Relaxed point defects in Mg4TeSe3 (R3m)

Each is one defect in a periodic cell, named by the atoms that it adds and removes. Nearby atoms may have rearranged, and its site needn't be the most stable one. Unless it was free, the lattice is the bulk crystal's, which may come from another functional.

One Se vacancy (Mg28Se20Te7, charge +2), relaxed in r2SCAN+rVV10:
55
Lattice="-10.6958 -3.7051 0 -8.5567 7.4103 0 -2.1392 -1.235 -14.0078" pbc="T T T"
Mg -10.7 -1.292 -13.982
Mg -14.924 -1.208 -13.983
Mg -2.189 -1.2 -13.95
Mg -17.204 2.411 -13.976
Mg -6.416 -1.132 -13.941
Mg -12.74 2.43 -13.94
Se -8.532 2.446 -11.459
Se -14.96 -1.208 -11.443
Se -10.707 -1.246 -11.444
Se -6.406 -1.241 -11.396
Se -17.157 2.449 -11.438
Se -12.82 2.486 -11.394
Se -10.719 6.178 -11.4
Mg -8.568 -0.016 -10.663
Mg -4.284 0.061 -10.658
Mg -15.024 3.671 -10.698
Mg -10.634 3.685 -10.674
Mg -10.713 -3.699 -10.644
Mg -17.113 -0.01 -10.647
Mg -12.819 0.007 -10.647
Se -10.683 -3.69 -8.081
Se -12.831 -0.026 -8.084
Se -8.585 0.004 -8.097
Se -4.297 0.031 -8.06
Se -15.002 3.67 -8.089
Se -10.658 3.7 -8.071
Se -6.419 3.7 -8.078
Mg -12.839 4.935 -7.926
Mg -12.81 -2.485 -7.315
Mg -8.558 -2.439 -7.326
Mg -14.955 1.186 -7.322
Mg -10.722 1.217 -7.322
Mg -6.477 1.239 -7.32
Mg -8.523 4.982 -7.318
Se -8.591 -2.525 -4.742
Se -12.874 -2.419 -4.733
Se -14.963 1.149 -4.739
Se -10.63 1.229 -4.739
Se -6.503 1.281 -4.739
Se -8.486 4.99 -4.737
Mg -10.7 -1.24 -4.001
Mg -17.009 2.433 -3.885
Mg -4.367 2.4 -3.88
Mg -8.58 2.582 -3.877
Mg -7.095 -0.866 -3.591
Mg -12.809 1.713 -3.592
Mg -10.044 6.574 -3.581
Te -10.7 -1.243 -1.212
Te -8.53 2.412 -1.132
Te -17.199 2.472 -1.139
Te -4.245 2.524 -1.134
Te -6.355 -1.271 -1.046
Te -12.825 2.538 -1.048
Te -10.752 6.147 -1.035
Mg -6.415 3.708 0.001

One Se vacancy (Mg28Se20Te7, charge -2), relaxed in r2SCAN+rVV10:
55
Lattice="-10.6958 -3.7051 0 -8.5567 7.4103 0 -2.1392 -1.235 -14.0078" pbc="T T T"
Mg -14.921 -1.28 -13.974
Mg -10.706 -1.289 -13.983
Mg -6.4 -1.239 -13.977
Mg -17.178 2.443 -13.959
Mg -12.841 2.49 -13.977
Mg -8.598 2.545 -13.989
Mg -12.486 -4.776 -13.34
Se -14.951 -1.522 -11.416
Se -10.669 -1.188 -11.437
Se -6.607 -1.163 -11.437
Se -12.854 2.35 -11.434
Se -16.927 2.397 -11.418
Se -8.719 2.73 -11.43
Mg -10.756 -3.851 -11.065
Mg -4.129 -0.568 -10.674
Mg -17.059 -0.088 -10.7
Mg -12.889 -0.116 -10.686
Mg -8.665 0.221 -10.684
Mg -14.861 3.776 -10.67
Mg -11.066 4.219 -10.694
Se -10.731 -3.737 -8.292
Se -12.833 -0.026 -8.08
Se -8.568 0.032 -8.092
Se -4.288 0.015 -8.057
Se -14.952 3.727 -8.065
Se -10.698 3.71 -8.084
Se -6.411 3.705 -8.092
Mg -8.609 -2.485 -7.41
Mg -12.815 -2.516 -7.309
Mg -14.96 1.239 -7.318
Mg -6.411 1.243 -7.284
Mg -10.706 1.259 -7.302
Mg -12.792 4.972 -7.271
Mg -8.574 4.964 -7.333
Se -8.568 -2.472 -4.802
Se -12.821 -2.497 -4.705
Se -14.959 1.229 -4.734
Se -10.698 1.233 -4.714
Se -6.419 1.236 -4.701
Se -12.79 4.956 -4.656
Se -8.571 4.956 -4.73
Mg -6.425 -1.256 -3.928
Mg -10.687 -1.241 -3.891
Mg -17.108 2.473 -3.935
Mg -12.829 2.471 -3.882
Mg -8.559 2.485 -3.904
Mg -4.263 2.467 -3.894
Mg -10.655 6.192 -3.714
Te -6.392 -1.259 -1.151
Te -17.169 2.509 -1.183
Te -10.682 -1.318 -1.131
Te -8.564 2.443 -1.131
Te -12.846 2.457 -1.105
Te -4.304 2.493 -1.108
Te -10.501 6.286 -0.885

One Se vacancy (Mg28Se20Te7, charge -1, atomic moments summing to 0.3 μB), relaxed in r2SCAN+rVV10:
55
Lattice="-10.6958 -3.7051 0 -8.5567 7.4103 0 -2.1392 -1.235 -14.0078" pbc="T T T"
Mg -14.923 -1.277 -13.981
Mg -6.401 -1.233 -13.984
Mg -12.83 2.5 -13.981
Mg -8.581 2.525 -13.997
Mg -12.637 -4.842 -13.406
Se -10.694 -1.215 -11.464
Se -14.936 -1.439 -11.417
Se -6.512 -1.2 -11.428
Se -17.039 2.398 -11.449
Se -12.856 2.436 -11.424
Se -8.694 2.633 -11.432
Mg -10.793 -3.818 -10.939
Mg -4.101 -0.381 -10.71
Mg -17.085 -0.086 -10.685
Mg -12.863 -0.049 -10.666
Mg -8.627 0.122 -10.677
Mg -14.966 3.727 -10.659
Mg -10.91 4.103 -10.72
Se -10.733 -3.732 -8.257
Se -12.842 -0.013 -8.076
Se -8.571 0.019 -8.098
Se -4.262 -0.02 -8.101
Se -14.969 3.717 -8.066
Se -10.708 3.733 -8.112
Se -6.415 3.696 -8.093
Mg -8.605 -2.482 -7.371
Mg -12.82 -2.502 -7.296
Mg -14.977 1.238 -7.286
Mg -6.4 1.222 -7.314
Mg -10.707 1.262 -7.311
Mg -8.569 4.958 -7.318
Mg -12.814 4.954 -7.243
Se -8.568 -2.471 -4.773
Se -12.824 -2.485 -4.702
Se -14.977 1.243 -4.701
Se -10.691 1.229 -4.722
Se -6.407 1.23 -4.73
Se -12.793 4.954 -4.652
Se -8.563 4.958 -4.724
Mg -10.686 -1.242 -3.877
Mg -6.422 -1.246 -3.926
Mg -17.122 2.487 -3.889
Mg -12.823 2.467 -3.896
Mg -8.548 2.479 -3.929
Mg -4.27 2.47 -3.901
Mg -10.655 6.195 -3.754
Te -10.673 -1.327 -1.091
Te -6.388 -1.251 -1.144
Te -12.809 2.444 -1.116
Te -17.176 2.522 -1.108
Te -8.559 2.468 -1.15
Te -4.294 2.493 -1.112
Te -10.536 6.274 -0.929
Mg -8.556 -0.011 -0.015
Mg -14.978 3.672 0.001

One Te vacancy (Mg28Se21Te6, charge -2), loosely relaxed in r2SCAN+rVV10:
55
Lattice="-10.6958 -3.7051 0 -8.5567 7.4103 0 -2.1392 -1.235 -14.0078" pbc="T T T"
Mg -13.04 3.131 -13.957
Mg -5.961 -1.691 -13.907
Se -10.773 6.138 -11.687
Se -14.968 -1.256 -11.469
Se -10.719 -1.247 -11.46
Se -17.124 2.466 -11.469
Se -8.579 2.468 -11.469
Se -12.854 2.425 -11.389
Se -6.482 -1.194 -11.348
Mg -10.793 -3.77 -10.772
Mg -4.263 -0.053 -10.689
Mg -17.111 -0.016 -10.7
Mg -14.962 3.728 -10.666
Mg -10.744 3.75 -10.714
Mg -12.846 -0.014 -10.635
Mg -8.604 0.022 -10.613
Se -10.694 -3.709 -8.16
Se -12.825 0 -8.057
Se -4.262 0.004 -8.087
Se -10.696 3.73 -8.11
Se -6.388 3.7 -8.114
Se -8.571 0.02 -8.029
Se -14.959 3.716 -8.049
Mg -12.812 -2.478 -7.26
Mg -8.564 -2.478 -7.267
Mg -6.396 1.245 -7.252
Mg -8.539 4.943 -7.306
Mg -14.961 1.241 -7.245
Mg -10.705 1.276 -7.248
Mg -12.807 4.966 -7.191
Se -8.489 4.939 -4.77
Se -8.52 -2.459 -4.688
Se -12.788 -2.443 -4.727
Se -14.93 1.245 -4.664
Se -10.672 1.274 -4.68
Se -6.388 1.269 -4.669
Se -12.721 5.019 -4.622
Mg -10.687 -1.214 -3.873
Mg -6.353 -1.227 -3.863
Mg -17.104 2.459 -3.855
Mg -12.805 2.548 -3.862
Mg -8.533 2.534 -3.847
Mg -4.195 2.461 -3.836
Mg -10.433 6.287 -3.42
Te -10.678 -1.379 -1.105
Te -6.355 -1.111 -1.077
Te -17.202 2.405 -1.082
Te -12.81 2.576 -1.083
Te -8.786 2.668 -1.05
Te -4.148 2.229 -1.034
Mg -9.253 6.964 -0.673
Mg -12.767 0.034 -0.054
Mg -6.368 3.567 -0.064
Mg -15.062 3.761 -0.054
Mg -8.615 0.088 -0.041

One Te vacancy (Mg28Se21Te6, charge -1, atomic moments summing to 0.2 μB), relaxed in r2SCAN+rVV10:
55
Lattice="-10.6958 -3.7051 0 -8.5567 7.4103 0 -2.1392 -1.235 -14.0078" pbc="T T T"
Se -10.757 6.139 -11.629
Se -14.98 -1.243 -11.454
Se -10.722 -1.245 -11.466
Se -6.433 -1.246 -11.45
Se -17.138 2.468 -11.461
Se -12.865 2.471 -11.456
Se -8.575 2.451 -11.466
Mg -10.777 -3.748 -10.732
Mg -17.128 -0.008 -10.67
Mg -12.849 0.017 -10.662
Mg -8.564 -0.018 -10.666
Mg -4.274 -0.043 -10.68
Mg -10.734 3.727 -10.69
Mg -14.978 3.713 -10.63
Se -10.695 -3.702 -8.13
Se -12.824 0.006 -8.075
Se -8.549 0.006 -8.075
Se -4.268 0.007 -8.086
Se -10.689 3.722 -8.096
Se -6.406 3.716 -8.081
Se -14.952 3.718 -8.036
Mg -12.82 -2.472 -7.265
Mg -8.557 -2.469 -7.265
Mg -6.403 1.247 -7.258
Mg -10.686 1.255 -7.269
Mg -8.554 4.958 -7.268
Mg -14.957 1.241 -7.245
Mg -12.798 4.968 -7.206
Se -12.798 -2.462 -4.704
Se -8.521 -2.456 -4.683
Se -14.931 1.251 -4.663
Se -10.673 1.263 -4.692
Se -6.391 1.266 -4.674
Se -8.53 4.963 -4.708
Se -12.736 5.01 -4.624
Mg -10.682 -1.214 -3.885
Mg -6.366 -1.219 -3.864
Mg -17.095 2.469 -3.868
Mg -12.798 2.529 -3.86
Mg -8.534 2.516 -3.863
Mg -4.216 2.474 -3.854
Mg -10.56 6.249 -3.555
Te -10.716 -1.391 -1.107
Te -6.316 -1.135 -1.076
Te -4.156 2.297 -1.059
Te -17.254 2.399 -1.09
Te -12.809 2.613 -1.073
Te -8.76 2.588 -1.071
Mg -9.155 7.035 -0.341
Mg -3.794 -0.353 -0.027
Mg -8.602 0.019 -0.036
Mg -12.772 0.071 -0.028
Mg -6.393 3.562 -0.048
Mg -15.1 3.741 -0.04
Mg -10.797 4.308 -0.034

One Mg vacancy (Mg27Se21Te7, charge -2), relaxed in r2SCAN+rVV10:
55
Lattice="-10.6958 -3.7051 0 -8.5567 7.4103 0 -2.1392 -1.235 -14.0078" pbc="T T T"
Se -14.98 -1.238 -11.458
Se -10.694 -1.246 -11.454
Se -6.41 -1.225 -11.454
Se -17.116 2.476 -11.458
Se -12.829 2.47 -11.459
Se -8.568 2.475 -11.454
Se -10.697 6.176 -11.493
Mg -10.774 -3.753 -10.687
Mg -17.117 0.005 -10.683
Mg -12.834 -0.002 -10.684
Mg -8.557 0.002 -10.69
Mg -4.196 -0.039 -10.687
Mg -14.97 3.71 -10.686
Mg -10.698 3.8 -10.686
Se -10.684 -3.698 -8.079
Se -12.84 -0.007 -8.088
Se -8.557 -0.002 -8.091
Se -4.29 0.01 -8.077
Se -14.969 3.709 -8.09
Se -10.695 3.689 -8.077
Se -6.425 3.711 -8.087
Mg -12.831 -2.482 -7.255
Mg -8.554 -2.47 -7.251
Mg -14.976 1.24 -7.269
Mg -10.698 1.228 -7.264
Mg -6.421 1.24 -7.266
Mg -12.821 4.949 -7.272
Mg -8.569 4.952 -7.256
Se -12.828 -2.474 -4.694
Se -8.562 -2.472 -4.693
Se -14.976 1.236 -4.705
Se -10.696 1.228 -4.698
Se -6.422 1.238 -4.696
Se -12.835 4.941 -4.704
Se -8.557 4.951 -4.695
Mg -6.427 -1.245 -3.865
Mg -12.833 2.471 -3.869
Mg -8.566 2.49 -3.865
Mg -4.261 2.468 -3.868
Mg -17.105 2.468 -3.757
Mg -10.705 6.172 -3.758
Mg -10.694 -1.228 -3.75
Te -6.394 -1.234 -1.095
Te -8.558 2.441 -1.095
Te -12.836 2.469 -1.095
Te -4.302 2.491 -1.096
Te -17.339 2.605 -1.056
Te -10.484 6.301 -1.056
Te -10.699 -1.495 -1.049
Mg -12.727 -0.062 -0.061
Mg -8.654 -0.083 -0.053
Mg -4.163 -0.038 -0.052
Mg -15.084 3.642 -0.06
Mg -10.689 3.83 -0.061
Mg -6.439 3.841 -0.054

One Mg vacancy (Mg27Se21Te7, charge -1, atomic moments summing to 0.6 μB), loosely relaxed in r2SCAN+rVV10:
55
Lattice="-10.6958 -3.7051 0 -8.5567 7.4103 0 -2.1392 -1.235 -14.0078" pbc="T T T"
Se -6.417 -1.218 -11.454
Se -17.109 2.461 -11.466
Se -12.831 2.488 -11.455
Se -10.695 6.178 -11.515
Se -14.962 -1.259 -11.441
Se -10.693 -1.251 -11.447
Se -8.578 2.494 -11.443
Mg -10.768 -3.765 -10.677
Mg -4.196 -0.06 -10.661
Mg -17.108 -0.004 -10.671
Mg -12.829 0.013 -10.677
Mg -8.558 0.012 -10.684
Mg -14.977 3.717 -10.678
Mg -10.706 3.813 -10.655
Se -10.692 -3.704 -8.08
Se -12.845 0 -8.085
Se -8.56 0.006 -8.095
Se -4.285 -0.003 -8.066
Se -14.966 3.709 -8.09
Se -10.694 3.693 -8.059
Se -6.422 3.71 -8.082
Mg -12.835 -2.477 -7.267
Mg -8.554 -2.468 -7.291
Mg -14.981 1.245 -7.264
Mg -10.701 1.226 -7.264
Mg -6.419 1.239 -7.275
Mg -12.822 4.941 -7.258
Mg -8.565 4.95 -7.252
Se -12.852 -2.469 -4.694
Se -8.54 -2.465 -4.725
Se -10.698 1.207 -4.682
Se -6.425 1.239 -4.696
Se -14.988 1.25 -4.684
Se -12.828 4.925 -4.683
Se -8.569 4.947 -4.68
Mg -10.688 -1.272 -3.871
Mg -6.41 -1.238 -3.896
Mg -12.832 2.46 -3.872
Mg -8.566 2.481 -3.887
Mg -4.282 2.481 -3.881
Mg -17.124 2.492 -3.828
Mg -10.718 6.18 -3.788
Te -10.603 -1.542 -1.091
Te -6.34 -1.281 -1.12
Te -12.763 2.376 -1.086
Te -8.61 2.426 -1.101
Te -4.374 2.572 -1.094
Te -17.337 2.713 -1.076
Te -10.55 6.355 -1.066
Mg -12.755 -0.168 0.001
Mg -8.533 -0.104 -0.006
Mg -4.216 0.023 -0.029
Mg -14.992 3.608 -0.042
Mg -10.702 3.871 -0.026
Mg -6.544 3.874 -0.001

One interstitial Se atom (Mg28Se22Te7, charge -2), loosely relaxed in r2SCAN+rVV10:
57
Lattice="-10.6958 -3.7051 0 -8.5567 7.4103 0 -2.1392 -1.235 -14.0078" pbc="T T T"
Mg -10.698 -1.231 -13.966
Mg -8.54 2.437 -14.005
Mg -6.199 -1.357 -13.836
Mg -12.834 2.733 -13.842
Mg -10.914 6.037 -13.839
Se -12.853 4.967 -12.338
Se -15.081 -1.442 -11.468
Se -16.877 2.456 -11.472
Se -8.665 2.679 -11.455
Se -10.698 -1.237 -11.408
Se -12.412 -4.685 -11.271
Se -6.88 -0.994 -11.268
Se -12.785 1.991 -11.284
Mg -4.331 -0.273 -10.795
Mg -14.725 3.814 -10.814
Mg -10.914 3.878 -10.802
Mg -17.095 -0.011 -10.717
Mg -10.304 -3.609 -10.564
Mg -12.938 -0.358 -10.572
Mg -8.848 0.292 -10.534
Se -14.991 3.706 -8.169
Se -4.283 -0.037 -8.149
Se -10.729 3.722 -8.149
Se -6.376 3.677 -8.134
Se -10.588 -3.683 -7.995
Se -12.868 -0.052 -8.007
Se -8.635 0.088 -7.956
Mg -12.878 4.916 -7.362
Mg -8.533 4.906 -7.412
Mg -12.824 -2.522 -7.344
Mg -6.396 1.22 -7.299
Mg -14.979 1.261 -7.285
Mg -8.487 -2.408 -7.238
Mg -10.783 1.292 -7.226
Se -8.491 4.881 -4.852
Se -12.834 -2.438 -4.798
Se -12.902 4.899 -4.815
Se -8.529 -2.45 -4.657
Se -14.986 1.242 -4.685
Se -6.409 1.239 -4.703
Se -10.725 1.245 -4.646
Mg -10.685 6.139 -4.265
Mg -10.71 -1.254 -3.857
Mg -17.143 2.471 -3.87
Mg -8.561 2.48 -3.855
Mg -4.261 2.457 -3.868
Mg -6.378 -1.219 -3.835
Mg -12.852 2.494 -3.831
Te -10.696 6.159 -1.649
Te -10.682 -1.331 -1.07
Te -6.35 -1.188 -1.058
Te -4.249 2.391 -1.083
Te -17.193 2.474 -1.086
Te -12.79 2.526 -1.058
Te -8.63 2.504 -1.068
Mg -12.807 0.013 -0.009
Mg -15.014 3.71 -0.008

One interstitial Se atom (Mg28Se22Te7, charge -1, atomic moments summing to 0.6 μB), loosely relaxed in r2SCAN+rVV10:
57
Lattice="-10.6958 -3.7051 0 -8.5567 7.4103 0 -2.1392 -1.235 -14.0078" pbc="T T T"
Mg -10.66 -1.116 -13.966
Mg -8.572 2.564 -13.977
Mg -6.269 -1.213 -13.886
Mg -2.301 -1.231 -13.895
Mg -12.847 2.382 -13.654
Se -12.853 4.766 -12.826
Se -15.034 -1.386 -11.471
Se -16.957 2.46 -11.467
Se -10.668 -1.231 -11.397
Se -8.648 2.629 -11.423
Se -6.703 -1.057 -11.273
Se -1.883 -1.036 -11.282
Se -12.815 2.045 -11.096
Mg -4.303 -0.2 -10.763
Mg -14.79 3.783 -10.814
Mg -10.881 3.827 -10.782
Mg -17.085 -0.017 -10.702
Mg -10.425 -3.646 -10.558
Mg -12.901 -0.367 -10.468
Mg -8.738 0.215 -10.515
Se -15.016 3.684 -8.17
Se -4.277 -0.057 -8.127
Se -10.722 3.707 -8.134
Se -6.363 3.651 -8.132
Se -10.611 -3.72 -7.996
Se -8.607 0.053 -7.955
Se -12.857 -0.096 -7.924
Mg -12.896 4.884 -7.371
Mg -8.516 4.868 -7.414
Mg -12.828 -2.57 -7.291
Mg -14.98 1.243 -7.273
Mg -6.383 1.202 -7.282
Mg -8.502 -2.441 -7.228
Mg -10.759 1.269 -7.229
Se -12.926 4.838 -4.819
Se -8.458 4.821 -4.85
Se -12.831 -2.524 -4.742
Se -8.533 -2.471 -4.653
Se -14.994 1.203 -4.679
Se -10.717 1.203 -4.65
Se -6.393 1.208 -4.692
Mg -10.683 5.969 -4.346
Mg -12.854 2.433 -3.868
Mg -8.553 2.42 -3.887
Mg -17.133 2.458 -3.878
Mg -10.706 -1.29 -3.844
Mg -6.381 -1.24 -3.839
Mg -4.257 2.427 -3.849
Te -2.161 -0.749 -1.777
Te -10.649 -1.183 -1.051
Te -6.35 -1.115 -1.066
Te -4.297 2.541 -1.057
Te -17.204 2.567 -1.098
Te -12.81 2.626 -1.093
Te -8.62 2.614 -1.099
Mg -12.814 0.106 -0.018
Mg -15.032 3.792 -0.002

One interstitial Te atom (Mg28Se21Te8, charge -2), loosely relaxed in r2SCAN+rVV10:
57
Lattice="-10.6958 -3.7051 0 -8.5567 7.4103 0 -2.1392 -1.235 -14.0078" pbc="T T T"
Mg -10.719 -1.242 -13.967
Mg -6.324 -1.31 -13.869
Mg -12.832 2.64 -13.887
Mg -10.836 6.069 -13.889
Te -12.88 4.985 -12.316
Se -15.106 -1.416 -11.48
Se -16.888 2.433 -11.483
Se -8.657 2.681 -11.473
Se -10.721 -1.247 -11.419
Se -12.358 -4.661 -11.268
Se -12.75 1.939 -11.271
Se -6.972 -0.97 -11.247
Mg -4.413 -0.178 -10.724
Mg -17.114 -0.012 -10.713
Mg -14.777 3.724 -10.746
Mg -10.837 3.878 -10.75
Mg -10.271 -3.593 -10.557
Mg -12.948 -0.394 -10.564
Mg -8.921 0.319 -10.526
Se -4.309 -0.028 -8.118
Se -15.017 3.69 -8.139
Se -10.734 3.721 -8.125
Se -6.396 3.67 -8.139
Se -10.595 -3.682 -7.992
Se -12.889 -0.068 -8.001
Se -8.671 0.094 -7.95
Mg -12.894 4.911 -7.379
Mg -8.538 4.912 -7.413
Mg -12.83 -2.531 -7.343
Mg -14.998 1.238 -7.286
Mg -6.436 1.221 -7.297
Mg -8.51 -2.398 -7.241
Mg -10.815 1.286 -7.221
Se -8.501 4.861 -4.862
Se -12.848 -2.459 -4.805
Se -12.926 4.877 -4.833
Se -8.549 -2.462 -4.668
Se -15.003 1.22 -4.699
Se -10.751 1.231 -4.651
Se -6.43 1.219 -4.712
Mg -10.703 6.111 -4.284
Mg -10.729 -1.27 -3.879
Mg -6.395 -1.239 -3.858
Mg -4.278 2.435 -3.9
Mg -17.158 2.455 -3.902
Mg -8.582 2.46 -3.882
Mg -12.877 2.478 -3.847
Te -10.712 6.142 -1.676
Te -10.701 -1.318 -1.099
Te -6.395 -1.218 -1.087
Te -4.28 2.403 -1.12
Te -17.175 2.46 -1.124
Te -12.805 2.49 -1.08
Te -8.617 2.479 -1.103
Mg -12.833 -0.017 -0.021
Mg -15.003 3.694 -0.016
Mg -6.422 3.677 -0.011

One interstitial Te atom (Mg28Se21Te8, charge -1, atomic moments summing to 0.6 μB), loosely relaxed in r2SCAN+rVV10:
57
Lattice="-10.6958 -3.7051 0 -8.5567 7.4103 0 -2.1392 -1.235 -14.0078" pbc="T T T"
Mg -10.698 -1.425 -13.97
Mg -14.909 -1.26 -14
Mg -16.926 2.452 -13.946
Mg -12.661 2.472 -13.914
Mg -10.68 6.041 -13.931
Mg -6.909 -0.921 -13.551
Te -13.223 5.139 -13.026
Se -15.02 -1.394 -11.46
Se -8.607 2.582 -11.476
Se -10.738 -1.285 -11.408
Se -16.927 2.445 -11.411
Se -12.728 2.163 -11.292
Se -10.408 6.271 -11.31
Se -6.875 -0.996 -10.972
Mg -4.324 -0.214 -10.777
Mg -14.789 3.798 -10.772
Mg -17.083 -0.045 -10.696
Mg -10.775 3.782 -10.702
Mg -10.439 -3.688 -10.554
Mg -12.912 -0.228 -10.555
Mg -8.941 0.264 -10.413
Se -4.307 -0.028 -8.137
Se -15.022 3.7 -8.141
Se -10.766 3.725 -8.102
Se -6.407 3.657 -8.138
Se -10.663 -3.685 -8.009
Se -12.905 -0.018 -8.002
Se -8.719 0.093 -7.872
Mg -8.551 4.9 -7.446
Mg -12.873 -2.493 -7.334
Mg -8.546 -2.426 -7.251
Mg -6.446 1.209 -7.301
Mg -15.037 1.258 -7.271
Mg -12.925 4.933 -7.336
Mg -10.845 1.316 -7.161
Se -8.534 4.885 -4.911
Se -12.911 -2.415 -4.783
Se -12.985 4.925 -4.784
Se -8.604 -2.459 -4.673
Se -15.051 1.259 -4.688
Se -6.482 1.253 -4.714
Se -10.788 1.274 -4.605
Mg -10.796 6.181 -4.347
Mg -10.759 -1.235 -3.913
Mg -6.486 -1.191 -3.885
Mg -17.218 2.474 -3.873
Mg -8.622 2.513 -3.85
Mg -4.353 2.481 -3.929
Mg -12.927 2.503 -3.843
Te -10.036 5.732 -1.859
Te -10.71 -1.372 -1.131
Te -6.319 -1.277 -1.107
Te -8.434 2.289 -1.052
Te -4.205 2.429 -1.148
Te -16.951 2.507 -1.077
Te -12.67 2.467 -1.081
Mg -6.348 3.719 -0.039

Se in place of one Mg atom (Mg27Se22Te7, charge +2), relaxed in r2SCAN+rVV10:
56
Lattice="-10.6958 -3.7051 0 -8.5567 7.4103 0 -2.1392 -1.235 -14.0078" pbc="T T T"
Mg -10.54 -1.296 -13.935
Mg -15.027 -1.235 -13.898
Mg -6.469 -1.051 -13.917
Mg -12.822 2.44 -13.93
Mg -8.694 2.394 -13.913
Mg -17.041 2.461 -13.935
Se -14.966 -1.236 -11.389
Se -10.689 -1.243 -11.419
Se -6.428 -1.217 -11.405
Se -17.115 2.457 -11.417
Se -12.839 2.482 -11.413
Se -8.574 2.477 -11.402
Se -10.696 6.19 -11.31
Mg -10.664 -3.693 -10.583
Mg -17.116 -0.005 -10.6
Mg -12.822 0.009 -10.61
Mg -8.567 0.009 -10.587
Mg -4.304 0.013 -10.578
Mg -14.981 3.713 -10.614
Mg -10.706 3.694 -10.581
Se -12.829 0.003 -8.056
Se -14.975 3.704 -8.06
Se -10.692 -3.703 -8.031
Se -8.561 0.009 -8.041
Se -4.283 -0.008 -8.034
Se -10.701 3.708 -8.036
Se -6.417 3.704 -8.049
Mg -12.844 -2.464 -7.299
Mg -8.543 -2.46 -7.299
Mg -14.969 1.236 -7.293
Mg -10.698 1.241 -7.277
Mg -6.418 1.239 -7.276
Mg -12.842 4.935 -7.277
Mg -8.556 4.934 -7.292
Se -12.861 -2.457 -4.708
Se -8.534 -2.453 -4.711
Se -14.973 1.246 -4.706
Se -10.699 1.231 -4.694
Se -6.414 1.236 -4.701
Se -12.83 4.928 -4.695
Se -8.564 4.921 -4.703
Mg -10.698 -1.25 -4.116
Mg -17.126 2.482 -4.115
Mg -10.692 6.184 -4.077
Mg -6.39 -1.218 -3.96
Mg -8.548 2.449 -3.957
Mg -12.833 2.466 -3.954
Mg -4.303 2.488 -3.955
Te -6.289 -1.289 -1.152
Te -10.676 -1.226 -1.203
Te -17.116 2.432 -1.218
Te -8.626 2.376 -1.151
Te -10.775 6.21 -1.179
Te -12.797 2.429 -1.144
Te -4.342 2.613 -1.145
Se -10.678 -3.68 -0.193

Se in place of one Mg atom (Mg27Se22Te7, charge -2), loosely relaxed in r2SCAN+rVV10:
56
Lattice="-10.6958 -3.7051 0 -8.5567 7.4103 0 -2.1392 -1.235 -14.0078" pbc="T T T"
Mg -6.37 -1.251 -13.999
Se -11.471 5.726 -12.582
Se -15.011 -1.34 -11.516
Se -10.682 -1.168 -11.539
Se -12.861 2.335 -11.46
Se -17.005 2.436 -11.547
Se -8.6 2.553 -11.526
Se -6.55 -1.241 -11.424
Mg -4.234 -0.163 -10.807
Mg -10.791 3.833 -10.829
Mg -12.893 -0.118 -10.695
Mg -17.113 -0.025 -10.736
Mg -8.612 0.111 -10.706
Mg -14.913 3.688 -10.709
Mg -10.314 -3.513 -10.582
Se -10.332 6.399 -10.416
Se -6.432 3.715 -8.151
Se -12.867 -0.07 -8.118
Se -8.576 0.03 -8.115
Se -4.369 -0.01 -8.109
Se -10.728 3.616 -8.133
Se -14.936 3.691 -8.112
Se -10.525 -3.624 -7.961
Mg -12.843 -2.556 -7.352
Mg -8.6 4.948 -7.379
Mg -14.98 1.218 -7.316
Mg -10.742 1.193 -7.29
Mg -6.443 1.259 -7.291
Mg -12.796 4.938 -7.3
Mg -8.422 -2.399 -7.201
Se -12.808 -2.473 -4.766
Se -14.939 1.227 -4.75
Se -8.522 4.942 -4.789
Se -8.48 -2.44 -4.67
Se -10.683 1.23 -4.729
Se -6.405 1.26 -4.721
Se -12.785 4.952 -4.719
Mg -6.357 -1.209 -3.874
Mg -17.064 2.464 -3.856
Mg -12.808 2.475 -3.912
Mg -8.557 2.5 -3.919
Mg -4.233 2.462 -3.913
Mg -10.624 6.193 -3.892
Mg -10.666 -1.224 -3.837
Te -10.715 -1.463 -1.151
Te -8.575 2.44 -1.155
Te -17.304 2.556 -1.17
Te -6.39 -1.242 -1.119
Te -12.845 2.427 -1.15
Te -4.314 2.468 -1.143
Te -10.665 6.185 -1.133
Mg -12.742 -0.094 -0.106
Mg -8.667 -0.087 -0.137
Mg -15.085 3.622 -0.144
Mg -6.444 3.827 -0.116
Mg -10.715 3.732 -0.032

Se in place of one Mg atom (Mg27Se22Te7, charge -4), loosely relaxed in r2SCAN+rVV10:
56
Lattice="-10.6958 -3.7051 0 -8.5567 7.4103 0 -2.1392 -1.235 -14.0078" pbc="T T T"
Mg -15.047 -1.08 -13.873
Mg -10.654 -1.083 -13.944
Mg -12.809 2.571 -13.884
Mg -17.025 2.748 -13.77
Mg -8.359 3 -13.579
Mg -6.684 -1.284 -13.476
Se -17.781 1.096 -11.972
Se -7.914 -3.014 -11.768
Se -10.537 6.125 -11.482
Se -10.983 -1.367 -11.422
Se -14.682 -1.059 -11.355
Se -12.997 2.687 -11.383
Se -9.039 1.95 -11.291
Se -6.174 -0.039 -11.238
Mg -18.787 3.426 -10.968
Mg -8.612 -0.627 -10.716
Mg -6.544 2.626 -10.743
Mg -10.793 3.65 -10.678
Mg -3.81 0.217 -10.569
Mg -12.702 0.32 -10.631
Se -10.558 -3.834 -8.235
Se -6.352 3.532 -8.164
Se -8.501 -0.148 -8.057
Se -10.638 3.653 -8.053
Se -12.708 -0.035 -8.007
Se -4.072 -0.048 -7.974
Se -14.877 3.607 -8.021
Mg -8.431 -2.624 -7.353
Mg -8.455 4.837 -7.375
Mg -12.619 -2.524 -7.264
Mg -6.328 1.111 -7.331
Mg -14.924 1.174 -7.338
Mg -10.566 1.188 -7.264
Mg -12.805 4.842 -7.281
Se -8.58 -2.458 -4.781
Se -8.571 4.942 -4.759
Se -12.782 -2.456 -4.651
Se -14.945 1.181 -4.717
Se -10.636 1.267 -4.665
Se -6.383 1.28 -4.742
Se -12.781 4.956 -4.691
Mg -6.423 -1.213 -4.014
Mg -17.106 2.475 -3.995
Mg -12.828 2.481 -3.873
Mg -10.648 -1.207 -3.828
Mg -8.502 2.507 -3.77
Mg -10.674 6.197 -3.764
Mg -4.263 2.473 -3.719
Te -6.466 -1.07 -1.326
Te -17.109 2.71 -1.313
Te -10.733 -1.064 -1.082
Te -12.834 2.608 -1.12
Te -8.427 2.711 -1.011
Te -10.858 6.346 -0.976
Te -4.366 2.53 -0.932
Mg -10.7 -3.608 -0.037
